Relaxed structures: C2/c Ta2O5(100) on Ima2 Ca2Ga2O5(010)

3 cells of Ta2O5(100) on 1 of Ca2Ga2O5(010), with [001] along [001]; the film is strained by +0.4% and −3.0% in the plane and +0.9% along its normal. The learned potential PET-MAD placed the film on the substrate, for up to three pairs of terminations. DFT then relaxed up to 6 Å on each side of the interface, with the rest of the substrate held and the rest of the film rigid, and the same atoms of each slab alone.

The interface (28 Ca, 28 Ga, 160 O and 36 Ta atoms), relaxed in r2SCAN+rVV10:
252
Lattice="5.3456 0 0 0 14.5744 0 0 0 51.2" pbc="T T F"
O 4.321 14.499 6.699
O 0.966 7.349 6.765
O 0.661 10.903 7.086
O 2.605 2.127 7.313
O 2.974 5.313 7.4
Ca 0.232 1.568 7.552
Ga 2.335 10.752 7.587
Ca 5.219 5.728 7.73
Ga 3.002 0.343 7.84
Ga 2.431 7.142 7.843
Ca 5.245 8.951 7.878
Ca 5.266 12.844 7.881
O 2.944 9.092 7.982
Ga 2.473 3.733 8.159
O 3.184 12.1 8.332
O 0.593 3.687 8.472
O 1.438 0.03 8.818
O 4.076 7.094 9.193
O 4.079 0.369 9.391
O 1.45 6.929 9.412
O 3.296 3.6 9.855
Ga 5.17 3.606 10.19
O 0.281 9.372 10.159
O 0.256 12.562 10.227
Ca 2.694 8.796 10.414
Ca 2.703 12.98 10.354
Ga 0.06 7.274 10.607
Ga 0.077 14.538 10.624
Ca 2.679 1.587 10.802
Ca 2.76 5.681 10.789
O 0.342 2.029 10.961
O 0.127 5.17 11.049
Ga 5.182 10.939 10.984
O 3.311 10.913 11.297
O 1.402 7.5 12.027
O 4.075 7.5 11.974
O 1.402 14.361 12.027
O 4.075 14.361 11.974
O 0.63 10.931 12.706
O 2.922 2.052 13
O 2.922 5.235 13
Ga 2.505 10.931 13.004
Ca 0.016 1.56 13.245
Ca 0.016 5.727 13.245
Ga 2.751 0 13.393
Ga 2.751 7.287 13.393
Ca 0.016 8.848 13.541
Ca 0.016 13.014 13.541
Ga 2.505 3.644 13.782
O 2.922 9.339 13.787
O 2.922 12.522 13.787
O 0.63 3.644 14.08
O 1.402 0.213 14.759
O 4.075 0.213 14.812
O 1.402 7.074 14.759
O 4.075 7.074 14.812
O 3.303 3.644 15.491
Ga 5.178 3.644 15.789
O 0.249 9.339 15.785
O 0.249 12.522 15.785
Ca 2.688 8.848 16.03
Ca 2.688 13.014 16.03
Ga 0.078 0 16.178
Ga 0.078 7.287 16.178
Ca 2.688 1.56 16.326
Ca 2.688 5.727 16.326
O 0.249 2.052 16.572
O 0.249 5.235 16.572
Ga 5.178 10.931 16.567
O 3.303 10.931 16.865
O 4.075 7.5 17.544
O 4.075 14.361 17.544
O 1.402 7.5 17.597
O 1.402 14.361 17.597
O 0.63 10.931 18.276
O 2.922 2.052 18.57
O 2.922 5.235 18.57
Ga 2.505 10.931 18.574
Ca 0.016 1.56 18.815
Ca 0.016 5.727 18.815
Ga 2.751 0 18.963
Ga 2.751 7.287 18.963
Ca 0.016 8.848 19.111
Ca 0.016 13.014 19.111
Ga 2.505 3.644 19.352
O 2.922 9.339 19.357
O 2.922 12.522 19.357
O 0.63 3.644 19.65
O 4.155 7.048 20.249
O 1.377 0.259 20.272
O 1.461 7.1 20.441
O 4.05 0.224 20.479
O 3.319 3.604 21.042
O 0.234 12.559 21.303
Ga 5.185 3.612 21.361
O 0.222 9.338 21.406
Ca 2.735 13.016 21.52
Ca 2.624 8.953 21.622
Ga 0.016 7.187 21.739
Ga 0.121 0.016 21.777
Ca 2.644 5.625 21.881
Ca 2.706 1.592 21.957
O 0.229 5.197 22.148
Ga 5.169 10.982 22.091
O 0.254 2.057 22.221
O 3.323 11.057 22.447
O 3.834 7.391 22.82
O 1.596 14.328 22.948
O 4.261 14.371 23.373
O 1.056 7.345 23.491
O 0.652 11.008 23.767
O 2.943 5.087 24.106
Ga 2.478 10.998 24.183
O 2.93 1.99 24.321
Ga 2.691 7.352 24.306
O 2.77 9.261 24.418
Ga 2.722 14.495 24.441
Ca 5.172 5.597 24.501
Ca 0.054 1.658 24.559
Ca 5.1 9.03 24.616
Ca 5.33 12.837 24.789
Ga 2.479 3.626 25.083
O 3.121 12.465 25.102
O 0.661 3.71 25.46
O 1.265 14.45 25.532
O 3.996 7.322 25.576
O 4.487 0.867 26.629
O 4.698 10.325 26.69
O 1.886 10.829 26.677
O 1.929 6.101 26.795
O 2.787 3.67 26.989
O 4.702 5.42 26.984
O 4.993 12.907 27.144
O 1.824 1.453 27.349
Ta 3.457 11.726 27.357
Ta 0.87 4.529 27.489
Ta 3.512 6.969 27.477
Ta 0.915 14.384 27.503
Ta 3.601 2.046 27.752
O 5.187 8.004 27.802
O 2.471 8.552 27.813
Ta 0.861 9.559 27.8
O 2.382 13.294 27.81
O 5.196 3.048 28.119
O 3.412 11.203 29.193
O 0.539 0.277 29.342
O 0.918 5.139 29.336
O 3.46 6.289 29.328
O 3.401 1.327 29.487
O 0.714 10.275 29.497
O 1.476 2.947 30.744
O 4.156 3.649 30.723
O 1.51 7.86 30.689
O 4.162 8.506 30.731
O 1.524 12.711 30.727
O 4.17 13.303 30.77
Ta 3.062 11.756 31.036
Ta 0.397 4.546 31.059
Ta 3.066 6.894 31.056
Ta 0.376 14.26 31.112
Ta 3.043 2.073 31.179
Ta 0.375 9.37 31.183
O 2.11 0.494 31.944
O 2.129 5.363 31.928
O 4.811 6.115 31.913
O 2.139 10.222 31.935
O 4.785 10.955 31.936
O 4.801 1.246 31.953
O 3.114 2.932 33.056
O 0.448 3.666 33.052
O 3.114 7.79 33.056
O 0.448 8.524 33.052
O 3.114 12.649 33.056
O 0.448 13.382 33.052
Ta 4.869 2.1 33.878
Ta 2.184 4.474 33.887
Ta 4.869 6.958 33.878
Ta 2.184 9.332 33.887
Ta 4.869 11.816 33.878
Ta 2.184 14.19 33.887
O 3.729 0.563 34.265
O 1.063 1.181 34.271
O 3.729 5.421 34.265
O 1.063 6.039 34.271
O 3.729 10.279 34.265
O 1.063 10.897 34.271
O 4.538 2.81 35.624
O 1.831 3.79 35.629
O 4.538 7.668 35.624
O 1.831 8.648 35.629
O 4.538 12.526 35.624
O 1.831 13.507 35.629
O 5.296 0.562 36.978
O 2.628 1.185 36.986
O 5.296 5.42 36.978
O 2.628 6.043 36.986
O 5.296 10.278 36.978
O 2.628 10.901 36.986
Ta 4.176 2.127 37.363
Ta 1.491 4.503 37.37
Ta 4.176 6.985 37.363
Ta 1.491 9.361 37.37
Ta 4.176 11.843 37.363
Ta 1.491 14.219 37.37
O 0.567 2.938 38.198
O 3.247 3.672 38.195
O 0.567 7.796 38.198
O 3.247 8.53 38.195
O 0.567 12.654 38.198
O 3.247 13.388 38.195
O 1.577 0.503 39.312
O 4.256 1.237 39.308
O 1.577 5.361 39.312
O 4.256 6.095 39.308
O 1.577 10.219 39.312
O 4.256 10.953 39.308
Ta 0.654 2.064 40.14
Ta 3.329 4.538 40.135
Ta 0.654 6.923 40.14
Ta 3.329 9.396 40.135
Ta 0.654 11.781 40.14
Ta 3.329 14.255 40.135
O 2.21 2.975 40.522
O 4.882 3.627 40.531
O 2.21 7.833 40.522
O 4.882 8.485 40.531
O 2.21 12.691 40.522
O 4.882 13.343 40.531
O 2.957 0.36 41.87
O 0.285 1.385 41.873
O 2.957 5.218 41.87
O 0.285 6.243 41.873
O 2.957 10.076 41.87
O 0.285 11.101 41.873
Ta 0.161 1.958 43.674
O 3.936 3.085 43.705
O 1.264 3.523 43.703
Ta 2.833 4.648 43.672
Ta 0.161 6.816 43.674
O 3.936 7.943 43.705
O 1.264 8.381 43.703
Ta 2.833 9.506 43.672
Ta 0.161 11.674 43.674
O 3.936 12.801 43.705
O 1.264 13.239 43.703
Ta 2.833 14.364 43.672
O 4.343 0.661 44.493
O 1.672 1.09 44.492
O 4.343 5.519 44.493
O 1.672 5.948 44.492
O 4.343 10.378 44.493
O 1.672 10.806 44.492

The strained slab of C2/c Ta2O5(100) alone (90 O and 36 Ta atoms), relaxed in r2SCAN+rVV10:
126
Lattice="5.3456 0 0 0 14.5744 0 0 0 32" pbc="T T F"
O 4.781 5.751 7.03
O 2.123 0.712 7.107
O 2.076 10.814 7.214
O 4.793 1.016 7.338
O 2.111 5.76 7.399
O 4.757 10.352 7.359
O 4.883 12.957 7.599
O 1.796 3.16 7.752
O 2.467 8.345 7.773
Ta 3.347 1.979 8.033
Ta 0.687 4.654 8.015
Ta 3.554 6.834 8.044
Ta 0.798 14.331 8.02
Ta 0.886 9.474 8.096
Ta 3.483 11.7 8.06
O 4.458 3.488 8.235
O 5.159 7.94 8.36
O 2.222 13.089 8.467
O 0.632 0.344 9.826
O 3.283 1.389 9.823
O 0.736 5.184 9.833
O 3.408 6.263 9.848
O 0.874 10.096 9.878
O 3.532 11.094 9.864
O 1.5 2.972 11.225
O 4.178 3.615 11.214
O 1.504 7.826 11.217
O 4.182 8.493 11.213
O 1.508 12.686 11.212
O 4.172 13.34 11.232
Ta 3.062 2.056 11.594
Ta 0.393 4.535 11.585
Ta 3.064 6.917 11.594
Ta 0.396 9.398 11.595
Ta 3.067 11.768 11.586
Ta 0.394 14.251 11.582
O 2.13 0.497 12.412
O 4.806 1.245 12.409
O 2.136 5.355 12.415
O 4.814 6.102 12.411
O 2.145 10.212 12.426
O 4.82 10.959 12.422
O 3.128 2.931 13.536
O 0.461 3.665 13.531
O 3.128 7.79 13.536
O 0.461 8.523 13.531
O 3.128 12.648 13.536
O 0.461 13.381 13.531
Ta 4.882 2.099 14.358
Ta 2.198 4.473 14.366
Ta 4.882 6.957 14.358
Ta 2.198 9.331 14.366
Ta 4.882 11.815 14.358
Ta 2.198 14.189 14.366
O 3.742 0.562 14.745
O 3.742 5.42 14.745
O 3.742 10.278 14.745
O 1.076 1.18 14.751
O 1.076 6.038 14.751
O 1.076 10.896 14.751
O 4.551 2.809 16.103
O 1.844 3.789 16.108
O 4.551 7.667 16.103
O 1.844 8.648 16.108
O 4.551 12.525 16.103
O 1.844 13.506 16.108
O 5.309 0.561 17.458
O 2.641 1.184 17.465
O 5.309 5.419 17.458
O 2.641 6.042 17.465
O 5.309 10.278 17.458
O 2.641 10.9 17.465
Ta 4.189 2.126 17.842
Ta 1.504 4.502 17.849
Ta 4.189 6.984 17.842
Ta 1.504 9.36 17.849
Ta 4.189 11.842 17.842
Ta 1.504 14.219 17.849
O 0.581 2.937 18.677
O 3.26 3.671 18.675
O 0.581 7.795 18.677
O 3.26 8.529 18.675
O 0.581 12.653 18.677
O 3.26 13.387 18.675
O 1.59 0.502 19.792
O 4.269 1.236 19.787
O 1.59 5.361 19.792
O 4.269 6.094 19.787
O 1.59 10.219 19.792
O 4.269 10.952 19.787
Ta 0.667 2.063 20.619
Ta 3.343 4.537 20.615
Ta 0.667 6.922 20.619
Ta 3.343 9.396 20.615
Ta 0.667 11.78 20.619
Ta 3.343 14.254 20.615
O 2.223 2.974 21.002
O 4.895 3.626 21.011
O 2.223 7.832 21.002
O 4.895 8.484 21.011
O 2.223 12.691 21.002
O 4.895 13.342 21.011
O 2.971 0.359 22.349
O 2.971 5.217 22.349
O 2.971 10.075 22.349
O 0.298 1.384 22.353
O 0.298 6.242 22.353
O 0.298 11.1 22.353
Ta 0.174 1.957 24.153
O 3.949 3.084 24.184
O 1.277 3.522 24.182
Ta 2.846 4.647 24.151
Ta 0.174 6.815 24.153
O 3.949 7.942 24.184
O 1.277 8.38 24.182
Ta 2.846 9.505 24.151
Ta 0.174 11.673 24.153
O 3.949 12.8 24.184
O 1.277 13.239 24.182
Ta 2.846 14.363 24.151
O 4.356 0.661 24.973
O 1.685 1.089 24.972
O 4.356 5.519 24.973
O 1.685 5.947 24.972
O 4.356 10.377 24.973
O 1.685 10.806 24.972

The interface (28 Ca, 28 Ga, 160 O and 36 Ta atoms), relaxed in r2SCAN+rVV10:
252
Lattice="5.3456 0 0 0 14.5744 0 0 0 51.2" pbc="T T F"
O 4.294 7.371 6.674
O 4.292 14.496 6.674
O 0.68 10.931 7.069
O 2.547 2.04 7.347
O 2.545 5.252 7.346
Ca 0.135 1.558 7.551
Ca 0.135 5.734 7.552
Ga 2.343 10.93 7.658
Ga 2.946 0.212 7.85
Ga 2.948 7.081 7.851
Ca 5.263 8.989 7.859
Ca 5.263 12.876 7.856
Ga 2.386 3.646 8.165
O 3.023 9.388 8.216
O 3.023 12.471 8.216
O 0.476 3.645 8.441
O 1.366 0.091 8.926
O 1.368 7.196 8.931
O 4.041 0.398 9.373
O 4.044 6.891 9.373
O 3.253 3.644 9.854
Ga 5.131 3.643 10.167
O 0.219 9.327 10.184
O 0.214 12.536 10.183
Ca 2.695 8.833 10.4
Ca 2.697 13.03 10.398
Ga 0.078 7.297 10.561
Ga 0.078 14.568 10.56
Ca 2.647 1.607 10.758
Ca 2.647 5.682 10.758
O 0.302 2.079 10.967
O 0.3 5.208 10.969
Ga 5.162 10.932 10.958
O 3.288 10.931 11.254
O 4.075 7.5 11.933
O 4.075 14.361 11.933
O 1.402 7.5 11.986
O 1.402 14.361 11.986
O 0.63 10.931 12.665
O 2.922 2.052 12.959
O 2.922 5.235 12.959
Ga 2.505 10.931 12.963
Ca 0.016 1.56 13.204
Ca 0.016 5.727 13.204
Ga 2.751 0 13.352
Ga 2.751 7.287 13.352
Ca 0.016 8.848 13.5
Ca 0.016 13.014 13.5
Ga 2.505 3.644 13.741
O 2.922 9.339 13.746
O 2.922 12.522 13.746
O 0.63 3.644 14.039
O 1.402 0.213 14.718
O 1.402 7.074 14.718
O 4.075 0.213 14.771
O 4.075 7.074 14.771
O 3.303 3.644 15.45
Ga 5.178 3.644 15.748
O 0.249 9.339 15.744
O 0.249 12.522 15.744
Ca 2.688 8.848 15.989
Ca 2.688 13.014 15.989
Ga 0.078 0 16.137
Ga 0.078 7.287 16.137
Ca 2.688 1.56 16.285
Ca 2.688 5.727 16.285
O 0.249 2.052 16.531
O 0.249 5.235 16.531
Ga 5.178 10.931 16.526
O 3.303 10.931 16.824
O 4.075 7.5 17.503
O 4.075 14.361 17.503
O 1.402 7.5 17.556
O 1.402 14.361 17.556
O 0.63 10.931 18.235
O 2.922 2.052 18.529
O 2.922 5.235 18.529
Ga 2.505 10.931 18.533
Ca 0.016 1.56 18.774
Ca 0.016 5.727 18.774
Ga 2.751 0 18.922
Ga 2.751 7.287 18.922
Ca 0.016 8.848 19.07
Ca 0.016 13.014 19.07
Ga 2.505 3.644 19.311
O 2.922 9.339 19.316
O 2.922 12.522 19.316
O 0.63 3.644 19.609
O 1.454 0.185 20.338
O 4.134 0.226 20.253
O 4.107 7.047 20.313
O 1.454 7.088 20.364
O 3.343 3.677 20.977
O 0.194 12.446 21.296
Ga 5.191 3.688 21.359
O 0.236 9.26 21.352
Ca 2.653 8.823 21.472
Ca 2.66 13.005 21.557
Ga 0.07 0.082 21.689
Ga 0.05 7.269 21.738
Ca 2.671 1.64 21.855
Ca 2.719 5.654 21.858
O 0.318 2.076 22.036
O 0.384 5.292 22.078
Ga 5.106 10.875 22.071
O 3.223 10.834 22.281
O 3.962 14.54 22.867
O 3.889 7.411 22.972
O 1.232 14.229 23.189
O 1.148 7.485 23.477
O 4.038 3.879 23.785
O 0.513 10.878 23.81
Ga 2.38 10.956 23.963
O 2.28 1.777 24.201
Ga 2.765 14.529 24.301
Ca 0.052 1.986 24.358
Ca 5.302 5.616 24.41
Ga 2.695 7.598 24.425
O 2.95 12.591 24.421
Ca 5.189 13.02 24.549
O 2.871 9.418 24.843
Ca 5.161 9.002 24.927
Ga 2.813 3.363 24.97
O 1.244 4.156 25.394
O 3.411 6.283 25.452
O 4.109 0.373 25.628
O 0.276 7.436 26.643
O 0.129 12.332 26.721
O 2.951 2.891 26.806
O 0.173 2.211 26.867
O 2.815 12.658 26.991
O 2.851 8.028 27.145
O 5.078 9.855 27.175
Ta 3.946 1.21 27.441
Ta 1.208 3.744 27.437
O 5.022 4.872 27.396
Ta 3.812 6.353 27.447
O 2.151 0.466 27.623
Ta 3.88 11.302 27.679
O 2.328 5.337 27.842
Ta 1.243 8.664 27.794
Ta 1.214 13.422 27.868
O 2.301 10.296 27.96
O 4.947 14.388 28.229
O 4.037 2.022 29.319
O 1.379 3.194 29.308
O 4.156 6.923 29.306
O 4.238 11.818 29.412
O 1.298 7.951 29.505
O 1.508 12.678 29.544
O 0.687 0.49 30.742
O 3.343 4.729 30.738
O 3.343 9.584 30.731
O 0.683 5.372 30.764
O 0.675 10.214 30.788
O 3.381 14.401 30.768
Ta 4.446 1.462 31.036
Ta 1.776 3.78 31.065
Ta 4.46 6.285 31.064
Ta 1.813 8.659 31.217
Ta 4.482 11.131 31.199
Ta 1.816 13.566 31.22
O 2.728 2.233 31.928
O 0.056 2.982 31.925
O 2.738 7.101 31.961
O 0.037 7.845 31.978
O 2.735 11.942 31.997
O 0.051 12.69 31.991
O 4.404 0.546 33.083
O 1.737 4.671 33.087
O 4.404 5.404 33.083
O 1.737 9.529 33.087
O 4.404 10.262 33.083
O 1.737 14.387 33.087
Ta 2.667 1.354 33.918
Ta 5.329 3.838 33.909
Ta 2.667 6.212 33.918
Ta 5.329 8.696 33.909
Ta 2.667 11.071 33.918
Ta 5.329 13.555 33.909
O 1.122 2.301 34.296
O 3.788 2.919 34.303
O 1.122 7.159 34.296
O 3.788 7.778 34.303
O 1.122 12.017 34.296
O 3.788 12.636 34.303
O 3.021 0.671 35.66
O 0.313 4.548 35.655
O 3.021 5.529 35.66
O 0.313 9.406 35.655
O 3.021 10.387 35.66
O 0.313 14.265 35.655
O 4.901 2.301 37.01
O 2.224 2.923 37.017
O 4.901 7.159 37.01
O 2.224 7.782 37.017
O 4.901 12.017 37.01
O 2.224 12.64 37.017
Ta 3.361 1.383 37.401
Ta 0.676 3.865 37.394
Ta 3.361 6.242 37.401
Ta 0.676 8.723 37.394
Ta 3.361 11.1 37.401
Ta 0.676 13.581 37.394
O 1.605 0.552 38.226
O 4.284 4.676 38.229
O 1.605 5.41 38.226
O 4.284 9.534 38.229
O 1.605 10.268 38.226
O 4.284 14.392 38.229
O 3.275 2.242 39.344
O 0.595 2.975 39.339
O 3.275 7.1 39.344
O 0.595 7.833 39.339
O 3.275 11.958 39.344
O 0.595 12.692 39.339
Ta 1.522 1.419 40.166
Ta 4.198 3.803 40.171
Ta 1.522 6.277 40.166
Ta 4.198 8.661 40.171
Ta 1.522 11.135 40.166
Ta 4.198 13.519 40.171
O 5.315 0.507 40.562
O 2.642 4.714 40.553
O 5.315 5.365 40.562
O 2.642 9.572 40.553
O 5.315 10.223 40.562
O 2.642 14.43 40.553
O 1.894 2.098 41.901
O 4.566 3.123 41.904
O 1.894 6.957 41.901
O 4.566 7.981 41.904
O 1.894 11.815 41.901
O 4.566 12.839 41.904
O 3.588 0.403 43.734
Ta 2.018 1.528 43.703
Ta 4.69 3.696 43.705
O 0.915 4.823 43.736
O 3.588 5.262 43.734
Ta 2.018 6.386 43.703
Ta 4.69 8.555 43.705
O 0.915 9.681 43.736
O 3.588 10.12 43.734
Ta 2.018 11.244 43.703
Ta 4.69 13.413 43.705
O 0.915 14.54 43.736
O 0.509 2.4 44.525
O 3.179 2.829 44.523
O 0.509 7.258 44.525
O 3.179 7.687 44.523
O 0.509 12.116 44.525
O 3.179 12.545 44.523

The interface (28 Ca, 28 Ga, 160 O and 36 Ta atoms), relaxed in r2SCAN+rVV10:
252
Lattice="5.3456 0 0 0 14.5744 0 0 0 51.2" pbc="T T F"
O 1.135 7.356 6.698
O 1.134 14.507 6.699
O 0.627 10.93 7.1
O 3.067 2.041 7.328
O 3.063 5.251 7.324
Ga 2.344 10.927 7.515
Ca 5.335 1.585 7.63
Ca 5.335 5.705 7.623
Ga 2.546 0.203 7.809
Ga 2.546 7.092 7.809
Ca 5.325 8.951 7.821
Ca 5.324 12.91 7.82
O 3.025 9.343 8.019
O 3.023 12.51 8.021
Ga 2.588 3.647 8.06
O 0.711 3.646 8.407
O 4.104 0.163 9.016
O 4.104 7.12 9.019
O 1.469 0.322 9.333
O 1.469 6.966 9.333
O 3.329 3.645 9.797
Ga 5.196 3.645 10.118
O 0.266 9.338 10.124
O 0.263 12.525 10.124
Ca 2.705 8.831 10.331
Ca 2.707 13.031 10.328
Ga 0.074 7.301 10.54
Ga 0.074 14.561 10.541
Ca 2.735 1.608 10.724
Ca 2.733 5.681 10.724
O 0.163 2.063 10.943
O 0.165 5.223 10.945
Ga 5.187 10.931 10.915
O 3.307 10.931 11.213
O 4.075 7.5 11.904
O 4.075 14.361 11.904
O 1.402 7.5 11.956
O 1.402 14.361 11.956
O 0.63 10.931 12.636
O 2.922 2.052 12.929
O 2.922 5.235 12.929
Ga 2.505 10.931 12.933
Ca 0.016 1.56 13.174
Ca 0.016 5.727 13.174
Ga 2.751 0 13.322
Ga 2.751 7.287 13.322
Ca 0.016 8.848 13.47
Ca 0.016 13.014 13.47
Ga 2.505 3.644 13.712
O 2.922 9.339 13.716
O 2.922 12.522 13.716
O 0.63 3.644 14.009
O 1.402 0.213 14.689
O 4.075 0.213 14.741
O 1.402 7.074 14.689
O 4.075 7.074 14.741
O 3.303 3.644 15.421
Ga 5.178 3.644 15.718
O 0.249 9.339 15.714
O 0.249 12.522 15.714
Ca 2.688 8.848 15.96
Ca 2.688 13.014 15.96
Ga 0.078 0 16.108
Ga 0.078 7.287 16.108
Ca 2.688 1.56 16.256
Ca 2.688 5.727 16.256
O 0.249 2.052 16.501
O 0.249 5.235 16.501
Ga 5.178 10.931 16.497
O 3.303 10.931 16.794
O 1.402 7.5 17.526
O 4.075 7.5 17.474
O 1.402 14.361 17.526
O 4.075 14.361 17.474
O 0.63 10.931 18.206
O 2.922 2.052 18.499
O 2.922 5.235 18.499
Ga 2.505 10.931 18.503
Ca 0.016 1.56 18.744
Ca 0.016 5.727 18.745
Ga 2.751 0 18.893
Ga 2.751 7.287 18.893
Ca 0.016 8.848 19.041
Ca 0.016 13.014 19.041
Ga 2.505 3.644 19.282
O 2.922 9.339 19.286
O 2.922 12.522 19.286
O 0.63 3.644 19.579
O 1.373 0.16 20.2
O 1.379 7.09 20.197
O 4.037 0.165 20.313
O 4.036 7.14 20.401
O 3.299 3.647 20.984
Ga 5.184 3.681 21.3
O 0.284 9.332 21.288
O 0.209 12.458 21.344
Ca 2.744 8.89 21.485
Ga 0.054 0.015 21.616
Ca 2.721 12.932 21.566
Ca 2.658 1.56 21.725
Ga 0.128 7.341 21.696
Ca 2.673 5.697 21.775
O 0.212 2.01 21.877
O 0.202 5.344 21.939
Ga 5.239 10.862 22.181
O 3.377 10.842 22.503
O 1.627 7.512 22.942
O 1.39 14.372 22.928
O 4.113 14.419 23.081
O 4.343 7.626 23.342
O 0.733 10.879 23.889
O 3.005 1.974 24.016
Ca 5.237 1.732 24.142
O 3.148 5.187 24.091
O 0.684 3.665 24.164
Ca 0 5.632 24.235
Ga 2.628 10.929 24.227
Ga 2.592 0.045 24.287
Ga 2.83 7.266 24.356
Ca 0.027 13.026 24.495
O 2.917 12.707 24.567
Ga 2.378 3.595 24.674
Ca 0.327 8.854 25.013
O 2.986 9.341 25.144
O 1.488 6.756 25.519
O 1.216 0.531 25.593
O 2.347 3.146 26.535
O 4.563 7.583 26.613
O 4.839 12.629 26.704
O 4.951 2.516 26.776
O 2.071 13.047 27.033
O 5.122 5.085 27.124
O 5.259 10.111 27.075
Ta 1.088 1.423 27.357
Ta 1.072 6.515 27.421
O 1.859 8.273 27.401
Ta 3.58 8.976 27.476
Ta 3.768 3.854 27.601
Ta 1.005 11.59 27.646
O 2.638 10.674 27.689
O 2.91 0.844 27.77
O 2.539 5.422 27.782
Ta 3.697 13.695 27.829
O 0.043 0.109 28.101
O 1.011 2.286 29.262
O 0.755 6.997 29.305
O 3.734 8.439 29.308
O 3.704 3.344 29.39
O 0.753 12.045 29.412
O 3.52 12.925 29.501
O 1.671 0.077 30.735
O 4.367 0.713 30.71
O 1.66 4.9 30.744
O 1.67 9.8 30.706
O 4.303 5.606 30.78
O 4.319 10.49 30.834
Ta 0.599 1.698 30.978
Ta 3.239 4.027 31.143
Ta 0.562 6.496 31.082
Ta 3.244 8.884 31.09
Ta 0.556 11.345 31.195
Ta 3.227 13.791 31.202
O 2.304 2.444 31.928
O 4.988 3.201 31.926
O 2.3 7.319 31.907
O 4.978 8.071 31.93
O 2.294 12.178 31.973
O 4.983 12.929 31.968
O 3.291 0.027 33.069
O 0.625 0.761 33.064
O 3.291 4.886 33.069
O 0.625 5.619 33.064
O 3.291 9.744 33.069
O 0.625 10.477 33.064
Ta 2.361 1.569 33.9
Ta 5.045 4.053 33.891
Ta 2.361 6.427 33.9
Ta 5.045 8.911 33.891
Ta 2.361 11.285 33.9
Ta 5.045 13.769 33.891
O 3.906 2.516 34.278
O 1.24 3.134 34.284
O 3.906 7.374 34.278
O 1.24 7.992 34.284
O 3.906 12.232 34.278
O 1.24 12.851 34.284
O 2.007 0.885 35.642
O 4.715 4.763 35.637
O 2.007 5.744 35.642
O 4.715 9.621 35.637
O 2.007 10.602 35.642
O 4.715 14.479 35.637
O 0.127 2.515 36.991
O 2.804 3.138 36.999
O 0.127 7.374 36.991
O 2.804 7.996 36.999
O 0.127 12.232 36.991
O 2.804 12.854 36.999
Ta 1.667 1.598 37.383
Ta 4.352 4.08 37.376
Ta 1.667 6.456 37.383
Ta 4.352 8.938 37.376
Ta 1.667 11.315 37.383
Ta 4.352 13.796 37.376
O 0.744 0.033 38.211
O 3.424 0.767 38.208
O 0.744 4.891 38.211
O 3.424 5.625 38.208
O 0.744 9.749 38.211
O 3.424 10.483 38.208
O 1.754 2.457 39.325
O 4.433 3.19 39.321
O 1.754 7.315 39.325
O 4.433 8.048 39.321
O 1.754 12.173 39.325
O 4.433 12.906 39.321
Ta 3.506 1.633 40.148
Ta 3.506 6.492 40.148
Ta 3.506 11.35 40.148
Ta 0.83 4.018 40.153
Ta 0.83 8.876 40.153
Ta 0.83 13.734 40.153
O 2.386 0.07 40.535
O 5.059 0.722 40.544
O 2.386 4.928 40.535
O 5.059 5.58 40.544
O 2.386 9.787 40.535
O 5.059 10.438 40.544
O 3.134 2.313 41.883
O 0.462 3.338 41.886
O 3.134 7.171 41.883
O 0.462 8.196 41.886
O 3.134 12.03 41.883
O 0.462 13.054 41.886
O 4.113 0.18 43.717
O 1.44 0.618 43.716
Ta 3.01 1.743 43.685
Ta 0.338 3.911 43.687
O 4.113 5.038 43.717
O 1.44 5.476 43.716
Ta 3.01 6.601 43.685
Ta 0.338 8.769 43.687
O 4.113 9.896 43.717
O 1.44 10.335 43.716
Ta 3.01 11.459 43.685
Ta 0.338 13.628 43.687
O 4.519 2.615 44.506
O 1.849 3.043 44.505
O 4.519 7.473 44.506
O 1.849 7.902 44.505
O 4.519 12.331 44.506
O 1.849 12.76 44.505
